Relaxed structures: R-3m PdCoO2(0001) on P63/mmc Tb(0001)

7 cells of PdCoO2(0001) on 4 of Tb(0001), with [5-4-10] along [11-20]; the film is strained by −2.4% and −2.4% in the plane and +1.2% along its normal. The learned potential PET-MAD placed the film on the substrate, for up to three pairs of terminations. DFT then relaxed up to 6 Å on each side of the interface, with the rest of the substrate held and the rest of the film rigid, and the same atoms of each slab alone.

The interface (14 Co, 28 O, 14 Pd and 20 Tb atoms), relaxed in r2SCAN+rVV10:
76
Lattice="7.2722 0 0 -3.6361 6.298 0 0 0 38.4" pbc="T T F"
Tb 1.818 1.037 7.376
Tb 5.454 1.037 7.376
Tb 0 4.186 7.376
Tb 3.636 4.186 7.376
Tb 0 2.096 10.111
Tb 3.637 2.096 10.111
Tb -1.818 5.245 10.111
Tb 1.818 5.245 10.111
Tb 1.818 1.05 12.969
Tb 5.454 1.05 12.969
Tb 0 4.199 12.969
Tb 3.636 4.199 12.969
Tb -0.001 2.106 15.748
Tb 3.629 2.099 15.747
Tb -1.82 5.266 15.748
Tb 1.82 5.252 15.723
Tb 1.84 1.046 18.754
Tb 5.471 1.022 18.78
Tb 0.03 4.19 18.781
Tb 3.66 4.196 18.78
Pd 4.269 2.145 20.842
Pd -0.329 2.59 20.847
Pd 0.378 5.785 20.849
Pd 2.102 3.702 20.851
Pd -2.052 4.683 20.853
Pd 3.046 6.231 20.855
Pd 1.839 1.043 21.201
O 6.536 0.128 23.098
O 4.444 1.937 23.096
O -0.227 2.829 23.094
O 2.359 3.727 23.098
O -2.3 4.636 23.095
O 0.293 5.546 23.1
O 1.853 1.034 23.236
Co 3.427 0.734 24.12
Co 6.007 1.633 24.078
Co 1.324 2.549 24.12
Co 3.928 3.434 24.077
Co -0.745 4.334 24.078
Co 1.851 5.233 24.083
Co -2.833 6.119 24.12
O 4.986 0.433 25.088
O 0.28 1.335 25.099
O 2.897 2.245 25.099
O -1.785 3.134 25.077
O 0.805 4.049 25.087
O 3.4 4.919 25.087
O -1.259 5.821 25.099
Pd 4.968 0.436 27.086
Pd 0.293 1.336 27.086
Pd 2.89 2.236 27.086
Pd -1.785 3.136 27.086
Pd 0.812 4.035 27.086
Pd 3.409 4.935 27.086
Pd -1.266 5.835 27.086
O 4.967 0.44 29.049
O 0.292 1.339 29.049
O 2.889 2.239 29.049
O -1.786 3.139 29.049
O 0.811 4.038 29.049
O 3.409 4.938 29.049
O -1.266 5.838 29.049
Co 6.525 0.14 30.065
Co 1.85 1.04 30.065
Co 4.448 1.94 30.065
Co -0.227 2.839 30.065
Co 2.37 3.739 30.065
Co -2.305 4.639 30.065
Co 0.292 5.538 30.065
O 3.409 0.741 30.961
O 6.006 1.641 30.961
O 1.331 2.54 30.961
O 3.928 3.44 30.961
O -0.747 4.34 30.961
O 1.85 5.239 30.961
O -2.825 6.139 30.961

The strained slab of R-3m PdCoO2(0001) alone (14 Co, 28 O and 14 Pd atoms), relaxed in r2SCAN+rVV10:
56
Lattice="7.2722 0 0 -3.6361 6.298 0 0 0 23.04" pbc="T T F"
Pd 6.537 0.138 6.54
Pd 1.862 1.038 6.539
Pd 4.459 1.938 6.539
Pd -0.216 2.837 6.54
Pd 2.381 3.737 6.54
Pd -2.294 4.637 6.54
Pd 0.303 5.536 6.54
O 6.532 0.132 8.615
O 1.857 1.031 8.615
O 4.454 1.931 8.615
O -0.221 2.831 8.615
O 2.376 3.73 8.615
O -2.299 4.63 8.615
O 0.298 5.53 8.615
Co 3.415 0.731 9.6
Co 6.012 1.631 9.6
Co 1.337 2.531 9.6
Co 3.934 3.43 9.6
Co -0.741 4.33 9.6
Co 1.856 5.23 9.6
Co -2.818 6.13 9.6
O 4.973 0.431 10.594
O 0.298 1.331 10.594
O 2.895 2.231 10.594
O -1.78 3.131 10.594
O 0.818 4.03 10.594
O 3.415 4.93 10.594
O -1.26 5.83 10.594
Pd 4.973 0.433 12.599
Pd 0.298 1.333 12.599
Pd 2.895 2.232 12.599
Pd -1.78 3.132 12.599
Pd 0.817 4.032 12.599
Pd 3.414 4.931 12.599
Pd -1.261 5.831 12.599
O 4.972 0.436 14.562
O 0.297 1.336 14.562
O 2.894 2.236 14.562
O -1.781 3.135 14.562
O 0.816 4.035 14.562
O 3.414 4.935 14.562
O -1.261 5.834 14.562
Co 6.53 0.137 15.578
Co 1.855 1.036 15.578
Co 4.453 1.936 15.578
Co -0.222 2.836 15.578
Co 2.375 3.735 15.578
Co -2.3 4.635 15.578
Co 0.297 5.535 15.578
O 3.414 0.737 16.474
O 6.011 1.637 16.474
O 1.336 2.537 16.474
O 3.933 3.437 16.474
O -0.742 4.336 16.474
O 1.856 5.236 16.474
O -2.819 6.136 16.474
